Relaxed structures: P63mc InN(0001)A on P-3m1 Li2CeN2(0001)

4 cells of InN(0001)A on 4 of Li2CeN2(0001), with [2-1-10] along [11-20]; the film is strained by +0.8% and +0.8% in the plane and −0.6% along its normal. The learned potential PET-MAD placed the film on the substrate, for up to three pairs of terminations. DFT then relaxed up to 6 Å on each side of the interface, with the rest of the substrate held and the rest of the film rigid, and the same atoms of each slab alone.

The interface (20 Ce, 32 In, 40 Li and 72 N atoms), relaxed in r2SCAN+rVV10:
164
Lattice="7.1386 0 0 -3.5693 6.1822 0 0 0 64" pbc="T T F"
Li 1.791 1.033 7.11
Li 5.361 1.033 7.11
Li 0.007 4.124 7.11
Li 3.576 4.124 7.11
N 0.003 2.059 7.975
N 3.573 2.059 7.975
N -1.781 5.15 7.975
N 1.788 5.15 7.975
Ce 0.008 0.004 9.226
Ce 3.577 0.004 9.226
Ce -1.777 3.096 9.226
Ce 1.792 3.096 9.226
N 1.789 1.028 10.446
N 5.358 1.028 10.446
N 0.004 4.119 10.446
N 3.574 4.119 10.446
Li 0 2.059 11.364
Li 3.569 2.059 11.364
Li -1.785 5.151 11.364
Li 1.784 5.151 11.364
Li 1.785 1.03 12.446
Li 5.354 1.03 12.446
Li 0 4.122 12.446
Li 3.569 4.122 12.446
N 0 2.061 13.355
N 3.569 2.061 13.355
N -1.785 5.152 13.355
N 1.785 5.152 13.355
Ce 0 0 14.589
Ce 3.569 0 14.589
Ce -1.785 3.091 14.589
Ce 1.785 3.091 14.589
N 1.785 1.03 15.824
N 5.354 1.03 15.824
N 0 4.122 15.824
N 3.569 4.122 15.824
Li 0 2.061 16.733
Li 3.569 2.061 16.733
Li -1.785 5.152 16.733
Li 1.785 5.152 16.733
Li 1.785 1.03 17.874
Li 5.354 1.03 17.874
Li 0 4.122 17.874
Li 3.569 4.122 17.874
N 0 2.061 18.783
N 3.569 2.061 18.783
N -1.785 5.152 18.783
N 1.785 5.152 18.783
Ce 0 0 20.018
Ce 3.569 0 20.018
Ce -1.785 3.091 20.018
Ce 1.785 3.091 20.018
N 1.785 1.03 21.253
N 5.354 1.03 21.253
N 0 4.122 21.253
N 3.569 4.122 21.253
Li 0 2.061 22.162
Li 3.569 2.061 22.162
Li -1.785 5.152 22.162
Li 1.785 5.152 22.162
Li 1.785 1.03 23.303
Li 5.354 1.03 23.303
Li 0 4.122 23.303
Li 3.569 4.122 23.303
N 0 2.061 24.212
N 3.569 2.061 24.212
N -1.785 5.152 24.212
N 1.785 5.152 24.212
Ce 0 0 25.446
Ce 3.569 0 25.446
Ce -1.785 3.091 25.446
Ce 1.785 3.091 25.446
N 1.785 1.03 26.681
N 5.354 1.03 26.681
N 0 4.122 26.681
N 3.569 4.122 26.681
Li 0 2.061 27.59
Li 3.569 2.061 27.59
Li -1.785 5.152 27.59
Li 1.785 5.152 27.59
Li 1.697 1.031 28.708
Li 5.441 1.029 28.707
Li 0 4.07 28.697
Li 3.568 4.157 28.747
N -0.001 2.033 29.635
N 3.567 2.119 29.615
N -1.854 5.153 29.621
N 1.85 5.154 29.621
Ce 3.567 0.005 30.684
Ce -1.759 3.093 30.87
Ce 1.755 3.093 30.871
Ce 7.136 0 30.986
N -0.003 4.214 31.844
N 1.895 0.962 32.108
N 5.237 0.962 32.108
N 3.568 4.074 32.152
Li 3.566 2.002 32.831
Li -1.428 5.113 32.983
Li 1.419 5.115 32.984
In 1.658 1.15 34.361
In 5.473 1.151 34.361
In 3.565 4.237 34.429
Li -0.006 4.163 34.838
N 3.566 2.119 34.885
N -1.748 5.242 34.907
N 1.741 5.242 34.907
N -0.003 2.221 35.022
In -0.004 2.143 37.142
In 3.565 2.131 37.088
In -1.78 5.236 37.067
In 1.771 5.236 37.067
N 3.565 4.199 37.744
N 1.792 1.105 37.771
N 5.338 1.106 37.771
N -0.004 4.215 37.774
In 1.781 1.112 39.93
In 5.35 1.112 39.93
In -0.004 4.203 39.93
In 3.565 4.203 39.93
N -0.004 2.143 40.602
N 3.565 2.143 40.602
N -1.789 5.234 40.602
N 1.781 5.234 40.602
In -0.004 2.143 42.773
In 3.565 2.143 42.773
In -1.789 5.234 42.773
In 1.781 5.234 42.773
N 1.781 1.112 43.446
N 5.35 1.112 43.446
N -0.004 4.203 43.446
N 3.565 4.203 43.446
In 1.781 1.112 45.617
In 5.35 1.112 45.617
In -0.004 4.203 45.617
In 3.565 4.203 45.617
N -0.004 2.143 46.29
N 3.565 2.143 46.29
N -1.789 5.234 46.29
N 1.781 5.234 46.29
In -0.004 2.143 48.461
In 3.565 2.143 48.461
In -1.789 5.234 48.461
In 1.781 5.234 48.461
N 1.781 1.112 49.133
N 5.35 1.112 49.133
N -0.004 4.203 49.133
N 3.565 4.203 49.133
In 1.784 1.113 51.327
In 5.347 1.113 51.326
In -0.004 4.202 51.292
In 3.565 4.199 51.327
N 3.566 2.142 51.925
N -0.004 2.154 51.914
N -1.778 5.228 51.914
N 1.77 5.227 51.916
In -0.004 2.124 54.116
In -1.802 5.238 54.116
In 1.792 5.238 54.119
In 3.566 2.139 54.166
N 1.783 1.11 54.54
N 5.348 1.111 54.545
N 3.564 4.197 54.541
N -0.005 4.199 54.781
In -0.011 4.193 56.971

The strained slab of P63mc InN(0001)A alone (32 In and 32 N atoms), relaxed in r2SCAN+rVV10:
64
Lattice="7.1386 0 0 -3.5693 6.1822 0 0 0 35.84" pbc="T T F"
In 1.732 1.081 6.72
In 5.386 1.082 6.718
In 3.562 4.248 6.72
N 3.559 2.138 7.028
N -0.01 2.161 7.028
N -1.769 5.215 7.027
N 1.755 5.216 7.027
In -0.01 2.181 9.194
In -1.755 5.205 9.192
In 1.737 5.205 9.193
In 3.56 2.137 9.312
N 1.769 1.102 9.872
N 5.351 1.102 9.873
N -0.009 4.197 9.921
N 3.56 4.205 9.873
In 1.776 1.105 12.061
In 5.345 1.105 12.061
In -0.009 4.196 12.061
In 3.56 4.196 12.061
N -0.009 2.135 12.733
N 3.56 2.135 12.733
N -1.794 5.226 12.733
N 1.776 5.226 12.733
In -0.009 2.135 14.904
In 3.56 2.135 14.904
In -1.794 5.227 14.904
In 1.775 5.227 14.904
N 1.776 1.105 15.577
N 5.345 1.105 15.577
N -0.009 4.196 15.577
N 3.56 4.196 15.577
In 1.776 1.105 17.748
In 5.345 1.105 17.748
In -0.009 4.196 17.748
In 3.56 4.196 17.748
N -0.009 2.135 18.42
N 3.56 2.135 18.42
N -1.794 5.226 18.42
N 1.776 5.226 18.42
In -0.009 2.135 20.592
In 3.56 2.135 20.592
In -1.794 5.227 20.592
In 1.775 5.227 20.592
N 1.776 1.105 21.264
N 5.345 1.105 21.264
N -0.009 4.196 21.264
N 3.56 4.196 21.264
In -0.009 4.195 23.423
In 1.779 1.106 23.457
In 5.342 1.106 23.457
In 3.56 4.192 23.457
N -0.009 2.146 24.045
N -1.783 5.22 24.045
N 1.765 5.22 24.047
N 3.561 2.135 24.056
In -0.009 2.117 26.246
In -1.807 5.23 26.247
In 1.787 5.231 26.25
In 3.56 2.132 26.297
N 1.777 1.102 26.671
N 5.342 1.104 26.676
N 3.559 4.19 26.672
N -0.01 4.192 26.912
In -0.016 4.186 29.102

The interface (20 Ce, 32 In, 40 Li and 72 N atoms), relaxed in r2SCAN+rVV10:
164
Lattice="7.1386 0 0 -3.5693 6.1822 0 0 0 64" pbc="T T F"
Li 1.791 1.033 7.548
Li 5.361 1.033 7.548
Li 0.007 4.124 7.548
Li 3.576 4.124 7.548
N 0.003 2.059 8.413
N 3.573 2.059 8.413
N -1.781 5.15 8.413
N 1.788 5.15 8.413
Ce 0.008 0.004 9.664
Ce 3.577 0.004 9.664
Ce -1.777 3.096 9.664
Ce 1.792 3.096 9.664
N 1.789 1.028 10.884
N 5.358 1.028 10.884
N 0.004 4.119 10.884
N 3.574 4.119 10.884
Li 0 2.059 11.801
Li 3.569 2.059 11.801
Li -1.785 5.151 11.801
Li 1.784 5.151 11.801
Li 1.785 1.03 12.884
Li 5.354 1.03 12.884
Li 0 4.122 12.884
Li 3.569 4.122 12.884
N 0 2.061 13.793
N 3.569 2.061 13.793
N -1.785 5.152 13.793
N 1.785 5.152 13.793
Ce 0 0 15.027
Ce 3.569 0 15.027
Ce -1.785 3.091 15.027
Ce 1.785 3.091 15.027
N 1.785 1.03 16.262
N 5.354 1.03 16.262
N 0 4.122 16.262
N 3.569 4.122 16.262
Li 0 2.061 17.171
Li 3.569 2.061 17.171
Li -1.785 5.152 17.171
Li 1.785 5.152 17.171
Li 1.785 1.03 18.312
Li 5.354 1.03 18.312
Li 0 4.122 18.312
Li 3.569 4.122 18.312
N 0 2.061 19.221
N 3.569 2.061 19.221
N -1.785 5.152 19.221
N 1.785 5.152 19.221
Ce 0 0 20.456
Ce 3.569 0 20.456
Ce -1.785 3.091 20.456
Ce 1.785 3.091 20.456
N 1.785 1.03 21.69
N 5.354 1.03 21.69
N 0 4.122 21.69
N 3.569 4.122 21.69
Li 0 2.061 22.599
Li 3.569 2.061 22.599
Li -1.785 5.152 22.599
Li 1.785 5.152 22.599
Li 1.785 1.03 23.74
Li 5.354 1.03 23.74
Li 0 4.122 23.74
Li 3.569 4.122 23.74
N 0 2.061 24.649
N 3.569 2.061 24.649
N -1.785 5.152 24.649
N 1.785 5.152 24.649
Ce 0 0 25.884
Ce 3.569 0 25.884
Ce -1.785 3.091 25.884
Ce 1.785 3.091 25.884
N 1.785 1.03 27.119
N 5.354 1.03 27.119
N 0 4.122 27.119
N 3.569 4.122 27.119
Li 0 2.061 28.028
Li 3.569 2.061 28.028
Li -1.785 5.152 28.028
Li 1.785 5.152 28.028
Li 1.782 1.032 29.173
Li 5.356 1.032 29.173
Li 0 4.119 29.173
Li 3.569 4.121 29.162
N 3.569 2.046 30.095
N 0 2.06 30.062
N -1.773 5.159 30.095
N 1.772 5.159 30.095
Ce 0 0.022 31.324
Ce 3.569 0 31.342
Ce -1.766 3.08 31.324
Ce 1.765 3.08 31.325
N 1.667 1.097 32.468
N 5.47 1.097 32.468
N -0.001 3.986 32.468
N 3.569 4.121 32.964
Li 3.569 1.873 33.422
Li -1.623 5.245 33.422
Li 1.622 5.245 33.422
Li -0.001 2.06 33.487
N 3.569 -0.001 34.179
In 3.569 4.121 35.224
In 1.924 0.949 35.389
In 5.213 0.949 35.389
In -0.001 4.282 35.389
N -0.001 2.06 35.731
N 3.568 2.168 36.103
N -1.879 5.097 36.103
N 1.878 5.097 36.103
In -0.001 2.06 38.075
In 3.568 2.091 38.241
In -1.813 5.135 38.241
In 1.811 5.135 38.241
N 1.763 1.042 38.839
N 5.374 1.042 38.839
N -0.001 4.096 38.839
N 3.569 4.121 38.928
In 1.784 1.03 41.037
In 5.353 1.03 41.037
In -0.001 4.121 41.037
In 3.568 4.121 41.037
N -0.001 2.06 41.71
N 3.568 2.06 41.71
N -1.786 5.151 41.71
N 1.784 5.151 41.71
In -0.001 2.06 43.881
In 3.569 2.06 43.881
In -1.785 5.151 43.881
In 1.784 5.151 43.881
N 1.784 1.03 44.553
N 5.353 1.03 44.553
N -0.001 4.121 44.553
N 3.569 4.121 44.553
In 1.784 1.03 46.725
In 5.353 1.03 46.725
In -0.001 4.121 46.725
In 3.568 4.121 46.725
N -0.001 2.06 47.397
N 3.568 2.06 47.397
N -1.786 5.151 47.397
N 1.784 5.151 47.397
In -0.001 2.06 49.568
In 3.569 2.06 49.568
In -1.785 5.151 49.568
In 1.784 5.151 49.568
N 1.784 1.03 50.241
N 5.353 1.03 50.241
N -0.001 4.121 50.241
N 3.569 4.121 50.241
In 1.786 1.028 52.391
In 5.355 1.006 52.411
In 0.021 4.131 52.411
In 3.55 4.132 52.409
N 1.786 5.15 53.039
N 0.016 2.05 53.068
N 3.555 2.052 53.069
N -1.785 5.167 53.069
In -0.196 2.171 55.224
In 3.775 2.179 55.223
In -1.779 4.912 55.225
In 1.788 5.151 55.26
N 5.355 0.993 55.809
N 0.038 4.134 55.807
N 3.54 4.14 55.816

The strained slab of P63mc InN(0001)A alone (32 In and 32 N atoms), relaxed in r2SCAN+rVV10:
64
Lattice="7.1386 0 0 -3.5693 6.1822 0 0 0 35.84" pbc="T T F"
N -0.003 6.177 7.012
In 1.943 0.931 8.172
In 5.188 0.931 8.172
In -0.004 4.303 8.172
N -0.004 2.055 8.639
In 3.565 4.116 8.803
N 3.565 2.072 9.104
N -1.804 5.138 9.104
N 1.795 5.137 9.104
In -0.004 2.055 10.959
In 3.565 2.028 11.254
In -1.766 5.159 11.254
In 1.757 5.159 11.254
N 1.736 1.05 11.831
N 5.394 1.05 11.831
N -0.005 4.064 11.831
N 3.565 4.115 11.853
In 1.78 1.024 14.011
In 5.349 1.024 14.011
In -0.005 4.115 14.011
In 3.564 4.115 14.011
N -0.005 2.054 14.683
N 3.564 2.054 14.683
N -1.79 5.145 14.683
N 1.78 5.145 14.683
In -0.005 2.054 16.855
In 3.564 2.054 16.855
In -1.789 5.145 16.855
In 1.78 5.145 16.855
N 1.78 1.024 17.527
N 5.349 1.024 17.527
N -0.005 4.115 17.527
N 3.564 4.115 17.527
In 1.78 1.024 19.698
In 5.349 1.024 19.698
In -0.005 4.115 19.698
In 3.564 4.115 19.698
N -0.005 2.054 20.37
N 3.564 2.054 20.37
N -1.79 5.145 20.37
N 1.78 5.145 20.37
In -0.005 2.054 22.542
In 3.564 2.054 22.542
In -1.789 5.145 22.542
In 1.78 5.145 22.542
N 1.78 1.024 23.214
N 5.349 1.024 23.214
N -0.005 4.115 23.214
N 3.564 4.115 23.214
In 1.782 1.022 25.365
In 5.351 1 25.384
In 0.017 4.125 25.385
In 3.546 4.126 25.383
N 0.012 2.044 26.042
N 3.551 2.046 26.042
N 1.782 5.144 26.013
N -1.789 5.161 26.043
In -0.2 2.165 28.197
In 3.771 2.173 28.196
In -1.783 4.906 28.198
In 1.784 5.145 28.234
N 5.351 0.987 28.783
N 0.034 4.128 28.78
N 3.536 4.133 28.789
